Relaxed crystal structures

CuNiF4 (P21/c), relaxed in r2SCAN:
{"group": "P2_1/c", "cell": {"a": 6.357, "b": 4.598, "c": 5.677, "beta": 126.42}, "sites": [["Cu", "2a", 0, 0, 0], ["Ni", "2b", 0.5, 0, 0], ["F", "4e", 0.1618, 0.2956, 0.2807], ["F", "4e", 0.6538, 0.3035, 0.3168]]}

CsCu2F5 (C2/c), relaxed in r2SCAN:
{"group": "C2/c", "cell": {"a": 9.241, "b": 10.466, "c": 7.103, "beta": 133.81}, "sites": [["Cs", "4e", 0, 0.6324, 0.25], ["Cu", "4a", 0, 0, 0], ["Cu", "4d", 0.25, 0.25, 0.5], ["F", "4e", 0, 0.9316, 0.25], ["F", "8f", 0.7145, 0.1064, 0.8196], ["F", "8f", 0.1432, 0.1515, 0.2029]]}

KCu2F6 (I41md), relaxed in r2SCAN:
{"group": "I4_1md", "cell": {"a": 7.065, "c": 10.352}, "sites": [["K", "4a", 0, 0, 0.85], ["Cu", "8b", 0, 0.2512, 0.5216], ["F", "4a", 0, 0, 0.5862], ["F", "4a", 0, 0, 0.2072], ["F", "16c", 0.1964, 0.2987, 0.6493]]}

KCu2F6 (I41/amd), relaxed in r2SCAN:
{"group": "I4_1/amd", "origin": 2, "cell": {"a": 7.234, "c": 9.791}, "sites": [["K", "4a", 0, 0.75, 0.125], ["Cu", "8d", 0, 0, 0.5], ["F", "8e", 0, 0.25, 0.1699], ["F", "16g", 0.3076, 0.5576, 0.875]]}

CaCu2F7 (C2/c), relaxed in r2SCAN:
{"group": "C2/c", "cell": {"a": 12.373, "b": 7.546, "c": 7.103, "beta": 123.99}, "sites": [["Ca", "4d", 0.25, 0.25, 0.5], ["Cu", "4a", 0, 0, 0], ["Cu", "4c", 0.25, 0.25, 0], ["F", "4e", 0, 0.0893, 0.25], ["F", "8f", 0.818, 0.4765, 0.5637], ["F", "8f", 0.8608, 0.1818, 0.8226], ["F", "8f", 0.1315, 0.1743, 0.0887]]}

BaCu2F7 (Imma), relaxed in r2SCAN:
{"group": "Imma", "cell": {"a": 7.604, "b": 10.133, "c": 7.926}, "sites": [["Ba", "4a", 0, 0, 0], ["Cu", "4b", 0, 0, 0.5], ["Cu", "4c", 0.25, 0.25, 0.25], ["F", "4e", 0, 0.25, 0.1557], ["F", "8h", 0, 0.088, 0.7006], ["F", "16j", 0.1922, 0.1167, 0.4089]]}

BiCu2F7 (C2/c), relaxed in r2SCAN:
{"group": "C2/c", "cell": {"a": 12.533, "b": 7.808, "c": 7.23, "beta": 119.61}, "sites": [["Bi", "4d", 0.25, 0.25, 0.5], ["Cu", "4a", 0, 0, 0], ["Cu", "4c", 0.25, 0.25, 0], ["F", "4e", 0, 0.0736, 0.25], ["F", "8f", 0.8107, 0.4769, 0.5502], ["F", "8f", 0.8773, 0.1716, 0.8616], ["F", "8f", 0.1548, 0.1985, 0.1352]]}

RbCu2F5 (C2/c), relaxed in r2SCAN:
{"group": "C2/c", "cell": {"a": 9.007, "b": 10.407, "c": 7.094, "beta": 135.58}, "sites": [["Rb", "4e", 0, 0.6231, 0.25], ["Cu", "4a", 0, 0, 0], ["Cu", "4d", 0.25, 0.25, 0.5], ["F", "4e", 0, 0.9292, 0.25], ["F", "8f", 0.7008, 0.1081, 0.8027], ["F", "8f", 0.1655, 0.1462, 0.2191]]}
